Relaxed structures from a DFT study of Cr on Ga's site at the As core of the 30° Shockley partial in GaAs (F-43m)

They can include metastable forms and reference structures, such as a clean host or a free molecule. Learned potentials proposed many of the starting structures, and made any amorphous part.

The defect in the perfect supercell (As288CrGa287, charge -1, net moment 4 μB), relaxed in r2SCAN:
576
Lattice="20.8284 -19.6372 0 20.8284 19.6372 0 0 0 16.0337" pbc="T T T"
As 20.827 -17.183 0.001
Ga 23.14 -16.365 0
As 16.2 -13.905 0.001
As 23.141 -13.91 -0.001
Ga 18.514 -13.089 0
As 11.57 -10.634 0.001
As 18.513 -10.635 -0.001
Ga 13.884 -9.816 0
As 13.885 -7.362 0
Ga 9.256 -6.544 0.001
Ga 16.199 -6.545 -0.001
As 9.256 -4.089 0
As 16.2 -4.091 -0.002
Ga 4.625 -3.272 0.001
Ga 11.57 -3.271 -0.001
As 4.627 -0.818 0
As 11.571 -0.817 -0.001
As 18.516 -0.82 -0.002
As 32.395 -0.792 0.008
As 39.342 -0.819 0.001
Ga 6.941 0.002 0
Ga 13.886 0.002 -0.002
Ga 34.715 0.008 -0.001
As 6.943 2.455 -0.002
As 13.886 2.455 -0.002
As 20.83 2.453 0
As 27.773 2.454 0
As 34.714 2.464 0.003
Ga 16.202 3.272 0
Ga 23.145 3.272 0
Ga 30.086 3.277 0.001
Ga 37.028 3.277 0.001
As 16.201 5.722 0.002
As 23.143 5.727 0.002
As 30.084 5.732 0.002
Ga 18.513 6.547 0.003
Ga 25.457 6.546 0.001
Ga 32.399 6.549 0.001
As 18.514 8.999 0.005
As 25.457 9.001 0.003
Ga 13.911 9.827 0.025
Ga 20.825 9.819 0.005
Ga 27.77 9.821 0.002
As 20.83 12.273 0.006
As 27.77 12.275 0.002
Ga 16.221 13.075 0.044
Ga 23.141 13.09 0.003
As 23.141 15.546 0.002
Ga 18.501 16.36 0.004
Ga 20.825 19.636 0.002
Ga 19.669 -16.365 2.004
As 19.67 -13.91 2.004
As 26.616 -13.908 2.001
Ga 15.042 -13.089 2.005
Ga 21.984 -13.092 2.003
As 15.041 -10.634 2.005
As 21.985 -10.637 2.002
As 28.935 -10.633 1.995
Ga 10.412 -9.816 2.005
Ga 17.356 -9.817 2.003
Ga 24.3 -9.819 2
As 10.413 -7.362 2.005
As 17.356 -7.363 2.003
As 24.301 -7.365 1.999
As 31.262 -7.359 1.971
Ga 33.598 -6.563 1.97
Ga 12.727 -6.544 2.003
Ga 19.671 -6.547 2.002
Ga 26.62 -6.55 1.992
As 5.784 -4.089 2.006
As 12.728 -4.09 2.003
As 19.673 -4.092 2.002
As 26.622 -4.093 1.997
As 33.559 -4.097 1.987
Ga 8.098 -3.271 2.005
Ga 15.043 -3.272 2.003
Ga 21.989 -3.275 2.001
Ga 28.943 -3.282 1.986
Ga 35.87 -3.28 1.999
As 1.157 -0.818 2.006
As 8.099 -0.817 2.004
As 15.043 -0.818 2.003
As 21.988 -0.82 2.002
As 28.933 -0.822 2.001
As 35.87 -0.82 2.003
Ga 3.47 0.001 2.005
Ga 10.414 0.002 2.003
Ga 17.359 -0.001 2.003
Ga 24.304 -0.002 2.001
Ga 31.242 0.012 2.008
Ga 38.182 -0.003 2.004
As 3.472 2.456 2.004
As 10.415 2.455 2.002
As 17.359 2.451 2.005
As 24.302 2.453 2.004
As 31.24 2.466 2.009
As 38.184 2.454 2.005
Ga 5.786 3.276 2.002
Ga 12.729 3.277 2.002
Ga 19.673 3.272 2.005
Ga 26.616 3.272 2.004
Ga 33.556 3.277 2.006
As 12.73 5.729 1.999
As 19.672 5.726 2.007
As 26.614 5.728 2.006
As 33.556 5.732 2.006
Ga 15.052 6.532 2.016
Ga 21.986 6.545 2.007
Ga 28.927 6.549 2.006
Ga 8.104 6.551 1.998
As 15.056 8.975 2.02
As 21.986 9 2.008
As 28.927 9.004 2.006
Ga 10.427 9.826 1.985
Ga 17.361 9.815 2.016
Ga 24.299 9.819 2.007
As 17.395 12.268 2.035
As 24.301 12.274 2.009
Ga 19.692 13.089 2.024
Ga 26.613 13.093 2.006
As 19.672 15.545 2.007
Ga 21.982 16.364 2.007
As 20.827 -17.183 4.009
Ga 23.141 -16.364 4.008
As 16.198 -13.91 4.009
As 23.143 -13.909 4.007
Ga 18.512 -13.092 4.008
Ga 25.458 -13.09 4.005
As 11.57 -10.634 4.01
As 18.513 -10.637 4.007
As 25.46 -10.636 4.004
Ga 13.884 -9.817 4.008
Ga 20.828 -9.819 4.006
Ga 27.778 -9.818 3.999
As 13.883 -7.362 4.008
As 20.828 -7.365 4.005
As 27.781 -7.364 3.996
Ga 30.104 -6.551 3.979
Ga 9.256 -6.543 4.009
Ga 16.197 -6.545 4.006
Ga 23.145 -6.548 4.002
As 9.256 -4.089 4.009
As 16.2 -4.091 4.006
As 23.146 -4.093 4.004
As 30.092 -4.094 3.999
As 37.027 -4.094 4.011
Ga 4.627 -3.271 4.011
Ga 11.57 -3.271 4.008
Ga 18.516 -3.274 4.005
Ga 25.464 -3.277 4.001
Ga 32.411 -3.284 3.995
As 4.628 -0.817 4.009
As 11.571 -0.817 4.007
As 18.516 -0.821 4.006
As 25.46 -0.821 4.005
As 32.4 -0.823 4.005
As 39.34 -0.82 4.01
Ga 6.942 0.003 4.008
Ga 13.886 0.001 4.007
Ga 20.831 -0.002 4.006
Ga 27.776 -0.005 4.004
Ga 34.714 -0.004 4.007
As 6.944 2.457 4.007
As 13.887 2.454 4.006
As 20.83 2.453 4.008
As 27.772 2.453 4.008
As 34.712 2.454 4.01
Ga 9.258 3.277 4.006
Ga 16.204 3.265 4.013
Ga 23.145 3.272 4.008
Ga 30.084 3.278 4.012
Ga 37.026 3.271 4.009
As 9.26 5.73 4.004
As 16.207 5.715 4.018
As 23.144 5.726 4.01
As 30.083 5.733 4.011
Ga 18.518 6.542 4.014
Ga 25.457 6.546 4.01
Ga 32.398 6.548 4.01
Ga 11.576 6.551 4.003
As 11.575 9.004 3.999
As 18.521 8.995 4.019
As 25.457 9.001 4.011
Ga 13.894 9.817 4.008
Ga 20.832 9.816 4.016
Ga 27.769 9.822 4.01
As 13.889 12.272 4.011
As 20.844 12.271 4.026
As 27.77 12.276 4.011
Ga 16.205 13.086 4.018
Ga 23.151 13.091 4.019
As 23.143 15.546 4.012
Ga 18.511 16.359 4.011
Ga 20.825 19.635 4.01
Ga 19.668 -16.366 6.013
As 19.67 -13.911 6.012
As 26.615 -13.909 6.01
Ga 15.04 -13.092 6.013
Ga 21.985 -13.092 6.011
As 15.04 -10.636 6.012
As 21.985 -10.637 6.009
As 28.931 -10.635 6.007
Ga 10.413 -9.815 6.013
Ga 17.355 -9.819 6.011
Ga 24.302 -9.819 6.008
As 10.413 -7.361 6.013
As 17.353 -7.364 6.009
As 24.302 -7.364 6.005
As 31.245 -7.363 5.999
Ga 33.563 -6.551 6.017
Ga 12.727 -6.544 6.012
Ga 19.668 -6.547 6.007
Ga 26.622 -6.549 6.001
As 5.785 -4.089 6.015
As 12.728 -4.09 6.012
As 19.672 -4.093 6.009
As 26.619 -4.093 6.006
As 33.556 -4.094 6.013
Ga 8.099 -3.27 6.013
Ga 15.043 -3.272 6.011
Ga 21.988 -3.275 6.008
Ga 28.938 -3.279 6.006
Ga 35.871 -3.28 6.017
As 1.155 -0.819 6.014
As 8.1 -0.816 6.012
As 15.044 -0.819 6.011
As 21.987 -0.82 6.01
As 28.931 -0.822 6.009
As 35.868 -0.822 6.015
Ga 3.468 0 6.013
Ga 10.414 0.003 6.011
Ga 17.36 -0.006 6.012
Ga 24.302 -0.002 6.009
Ga 31.247 -0.006 6.011
Ga 38.182 -0.005 6.015
As 17.362 2.446 6.015
As 3.471 2.455 6.012
As 10.415 2.456 6.011
As 24.301 2.453 6.012
As 31.242 2.453 6.012
As 38.183 2.452 6.014
Ga 5.785 3.275 6.011
Ga 12.73 3.276 6.011
Ga 19.675 3.27 6.014
Ga 26.615 3.272 6.011
Ga 33.556 3.271 6.013
As 12.73 5.729 6.01
As 19.675 5.723 6.018
As 26.614 5.727 6.013
As 33.555 5.728 6.013
Ga 8.103 6.549 6.009
Ga 15.045 6.546 6.015
Ga 21.988 6.544 6.016
Ga 28.926 6.552 6.013
As 15.044 8.999 6.018
As 21.989 8.998 6.02
As 28.927 9.006 6.014
Ga 10.421 9.82 6.006
Ga 17.358 9.817 6.02
Ga 24.301 9.818 6.017
As 17.357 12.272 6.028
As 24.306 12.273 6.022
Ga 19.67 13.089 6.023
Ga 26.616 13.094 6.018
As 19.669 15.545 6.018
Ga 21.981 16.362 6.016
As 20.826 -17.184 8.017
Ga 23.14 -16.365 8.016
As 16.197 -13.911 8.017
As 23.141 -13.911 8.015
Ga 18.511 -13.093 8.016
Ga 25.457 -13.091 8.014
As 11.57 -10.634 8.017
As 18.511 -10.638 8.015
As 25.457 -10.637 8.012
Ga 13.884 -9.817 8.016
Ga 20.826 -9.82 8.013
Ga 27.774 -9.818 8.013
As 13.885 -7.362 8.016
As 20.822 -7.366 8.009
As 27.771 -7.364 8.008
Ga 30.092 -6.552 8.01
Ga 9.258 -6.543 8.018
Ga 16.199 -6.545 8.015
Ga 23.135 -6.548 8.005
As 9.257 -4.089 8.017
As 16.2 -4.091 8.015
As 23.144 -4.093 8.011
As 30.088 -4.095 8.014
As 37.022 -4.094 8.027
Ga 4.625 -3.273 8.019
Ga 11.571 -3.271 8.016
Ga 18.516 -3.276 8.015
Ga 25.462 -3.275 8.011
Ga 32.407 -3.283 8.028
As 4.627 -0.818 8.017
As 11.572 -0.818 8.015
As 18.517 -0.822 8.017
As 25.458 -0.82 8.012
As 32.398 -0.822 8.018
As 39.338 -0.821 8.02
Ga 6.941 0.002 8.016
Ga 13.887 0.001 8.015
Ga 20.832 -0.003 8.016
Ga 27.775 -0.003 8.014
Ga 34.712 -0.005 8.021
As 6.943 2.455 8.015
As 13.887 2.453 8.015
As 20.831 2.451 8.018
As 27.772 2.454 8.015
As 34.712 2.453 8.018
Ga 9.258 3.276 8.015
Ga 16.203 3.268 8.015
Ga 23.145 3.27 8.018
Ga 30.084 3.28 8.012
Ga 37.025 3.27 8.018
As 9.258 5.729 8.015
As 16.203 5.72 8.016
As 23.145 5.725 8.02
As 30.083 5.734 8.015
Ga 11.574 6.55 8.015
Ga 18.515 6.545 8.021
Ga 25.458 6.545 8.019
Ga 32.398 6.549 8.016
As 11.571 9.002 8.015
As 18.515 8.999 8.024
As 25.458 9 8.021
Ga 13.888 9.819 8.024
Ga 20.827 9.818 8.022
Ga 27.77 9.821 8.02
As 13.878 12.274 8.032
As 20.826 12.272 8.027
As 27.773 12.276 8.021
Ga 16.194 13.086 8.033
Ga 23.14 13.091 8.023
As 23.14 15.546 8.021
Ga 18.507 16.359 8.023
Ga 20.823 19.634 8.019
Ga 19.667 -16.367 10.022
As 19.668 -13.912 10.02
As 26.613 -13.911 10.019
Ga 15.041 -13.089 10.021
Ga 21.982 -13.094 10.019
As 15.042 -10.634 10.02
As 21.981 -10.639 10.017
As 28.928 -10.637 10.018
Ga 10.413 -9.816 10.022
Ga 17.356 -9.818 10.019
Ga 24.295 -9.821 10.015
As 10.415 -7.362 10.022
As 17.356 -7.363 10.019
As 24.283 -7.367 10.007
As 31.234 -7.362 10.019
Ga 12.728 -6.544 10.021
Ga 19.671 -6.547 10.017
Ga 26.593 -6.549 10.002
As 5.784 -4.09 10.023
As 12.729 -4.09 10.02
As 19.673 -4.093 10.019
As 26.616 -4.093 10.014
As 33.548 -4.097 10.04
Ga 8.098 -3.272 10.021
Ga 15.043 -3.272 10.02
Ga 21.989 -3.276 10.017
Ga 28.937 -3.278 10.025
Ga 35.861 -3.284 10.037
As 1.154 -0.82 10.023
As 8.099 -0.818 10.021
As 15.044 -0.818 10.02
As 21.989 -0.821 10.02
As 28.93 -0.819 10.016
As 35.867 -0.823 10.027
Ga 3.467 -0.001 10.021
Ga 10.414 0.001 10.02
Ga 17.359 -0.002 10.02
Ga 24.304 -0.003 10.019
Ga 31.24 0.016 10.013
Ga 38.179 -0.005 10.026
As 3.47 2.453 10.02
As 10.414 2.454 10.019
As 17.359 2.451 10.021
As 24.302 2.452 10.021
As 31.238 2.469 10.014
As 38.182 2.452 10.023
Ga 5.784 3.273 10.02
Ga 12.729 3.274 10.019
Ga 19.673 3.272 10.022
Ga 26.617 3.271 10.02
Ga 33.556 3.277 10.021
As 12.729 5.724 10.019
As 19.672 5.725 10.024
As 26.615 5.727 10.022
As 33.556 5.732 10.02
Ga 8.1 6.548 10.02
Ga 15.046 6.538 10.019
Ga 21.986 6.545 10.024
Ga 28.928 6.548 10.021
As 15.045 8.986 10.021
As 21.986 8.999 10.026
As 28.928 9.003 10.023
Ga 10.417 9.822 10.024
Ga 17.352 9.819 10.028
Ga 24.299 9.818 10.024
As 17.347 12.274 10.042
As 24.3 12.273 10.025
Ga 19.661 13.088 10.031
Ga 26.612 13.093 10.024
As 19.665 15.544 10.029
Ga 21.978 16.361 10.025
Ga 33.562 -6.562 10.063
As 20.825 -17.185 12.025
Ga 23.138 -16.367 12.024
As 16.199 -13.905 12.025
As 23.138 -13.913 12.023
Ga 18.513 -13.09 12.024
Ga 25.452 -13.095 12.022
As 11.571 -10.634 12.026
As 18.513 -10.635 12.024
As 25.449 -10.642 12.019
Ga 13.885 -9.816 12.025
Ga 20.828 -9.819 12.023
Ga 27.763 -9.822 12.021
As 13.885 -7.362 12.025
As 20.826 -7.365 12.022
As 27.732 -7.369 11.999
Ga 30.044 -6.562 12.018
Ga 9.256 -6.544 12.026
Ga 16.2 -6.545 12.024
Ga 23.141 -6.547 12.02
As 9.256 -4.09 12.025
As 16.201 -4.091 12.024
As 23.145 -4.093 12.021
As 30.093 -4.098 12.021
As 37.012 -4.097 12.046
Ga 4.624 -3.273 12.027
Ga 11.571 -3.271 12.025
Ga 18.516 -3.274 12.023
Ga 25.463 -3.277 12.021
As 4.626 -0.819 12.026
As 11.571 -0.817 12.024
As 18.517 -0.82 12.024
As 25.461 -0.821 12.023
As 32.391 -0.79 12.011
As 39.338 -0.822 12.029
Ga 6.94 0 12.024
Ga 13.886 0.002 12.024
Ga 20.832 -0.002 12.024
Ga 27.777 -0.003 12.023
Ga 34.711 0.006 12.03
As 6.941 2.452 12.024
As 13.886 2.455 12.024
As 20.83 2.453 12.026
As 27.773 2.454 12.024
As 34.714 2.462 12.025
Ga 9.256 3.273 12.023
Ga 16.202 3.272 12.025
Ga 23.145 3.271 12.025
Ga 30.086 3.278 12.024
Ga 37.027 3.277 12.026
As 9.255 5.723 12.023
As 16.201 5.723 12.027
As 23.143 5.726 12.028
As 30.084 5.733 12.026
Ga 11.57 6.55 12.022
Ga 18.513 6.547 12.028
Ga 25.457 6.545 12.027
Ga 32.399 6.549 12.026
As 11.569 8.995 12.026
As 18.512 9 12.032
As 25.457 9 12.028
Ga 13.888 9.818 12.022
Ga 20.824 9.818 12.029
Ga 27.77 9.82 12.027
As 20.828 12.272 12.032
As 27.771 12.275 12.027
Ga 16.157 13.075 12.049
Ga 23.139 13.09 12.029
As 23.139 15.545 12.029
Ga 18.494 16.355 12.033
Ga 20.821 19.633 12.026
Ga 32.406 -3.244 12.051
As 13.854 12.248 12.074
Ga 19.674 -16.357 14.03
As 19.673 -13.904 14.029
As 26.603 -13.922 14.027
Ga 15.042 -13.089 14.03
Ga 21.986 -13.089 14.028
As 28.91 -10.662 14.022
As 15.042 -10.634 14.029
As 21.985 -10.636 14.027
Ga 10.413 -9.816 14.03
Ga 17.356 -9.817 14.028
Ga 24.299 -9.819 14.026
Ga 31.213 -9.811 14.017
As 10.414 -7.362 14.03
As 17.356 -7.363 14.028
As 24.296 -7.364 14.025
As 31.219 -7.39 13.96
Ga 26.613 -6.55 14.021
Ga 12.728 -6.544 14.029
Ga 19.671 -6.546 14.027
As 5.784 -4.09 14.031
As 12.728 -4.09 14.029
As 19.673 -4.092 14.027
As 26.619 -4.094 14.024
As 33.561 -4.044 14.022
Ga 8.098 -3.271 14.03
Ga 15.043 -3.272 14.028
Ga 21.989 -3.275 14.026
Ga 28.94 -3.28 14.022
Ga 35.845 -3.243 14.041
As 1.153 -0.822 14.031
As 8.099 -0.817 14.029
As 15.044 -0.818 14.028
As 21.989 -0.82 14.028
As 28.933 -0.82 14.026
As 35.886 -0.79 14.032
Ga 3.465 -0.004 14.03
Ga 10.413 0.002 14.028
Ga 17.359 -0.001 14.028
Ga 24.305 -0.003 14.027
Ga 31.246 0.008 14.027
Ga 38.191 0.017 14.032
As 3.465 2.449 14.029
As 10.414 2.455 14.028
As 17.359 2.452 14.029
As 24.302 2.453 14.029
As 31.241 2.463 14.03
As 38.191 2.469 14.031
Ga 5.778 3.265 14.028
Ga 12.729 3.278 14.028
Ga 19.673 3.273 14.03
Ga 26.617 3.272 14.029
Ga 33.556 3.277 14.03
As 12.729 5.729 14.027
As 19.671 5.726 14.032
As 26.615 5.728 14.031
As 33.556 5.732 14.03
Ga 8.087 6.533 14.026
Ga 15.045 6.55 14.031
Ga 21.985 6.546 14.032
Ga 28.928 6.549 14.031
As 15.04 8.995 14.035
As 21.985 9 14.034
As 28.927 9.003 14.031
Ga 17.349 9.821 14.036
Ga 24.298 9.818 14.032
As 17.355 12.274 14.045
As 24.3 12.273 14.033
Ga 19.662 13.086 14.035
Ga 26.612 13.093 14.031
As 19.666 15.543 14.034
Ga 21.976 16.36 14.033
Cr 33.533 -6.527 14.076
Ga 25.455 -13.092 16.031
As 25.455 -10.638 16.03
Ga 20.828 -9.818 16.032
Ga 27.772 -9.82 16.023
As 20.827 -7.364 16.031
As 27.775 -7.365 16.023
Ga 30.105 -6.563 15.975
Ga 23.142 -6.547 16.029
As 23.146 -4.092 16.03
As 30.103 -4.097 16.02
As 37.024 -4.098 16.031
Ga 18.516 -3.274 16.031
Ga 25.464 -3.277 16.027
Ga 32.417 -3.245 16.009
As 25.461 -0.821 16.031
Ga 20.831 -0.001 16.032
Ga 27.778 -0.003 16.03
Ga 9.258 3.277 16.032
As 9.26 5.729 16.029
Ga 11.575 6.565 16.028
As 11.582 9.014 16.015
As 13.953 12.247 16.029
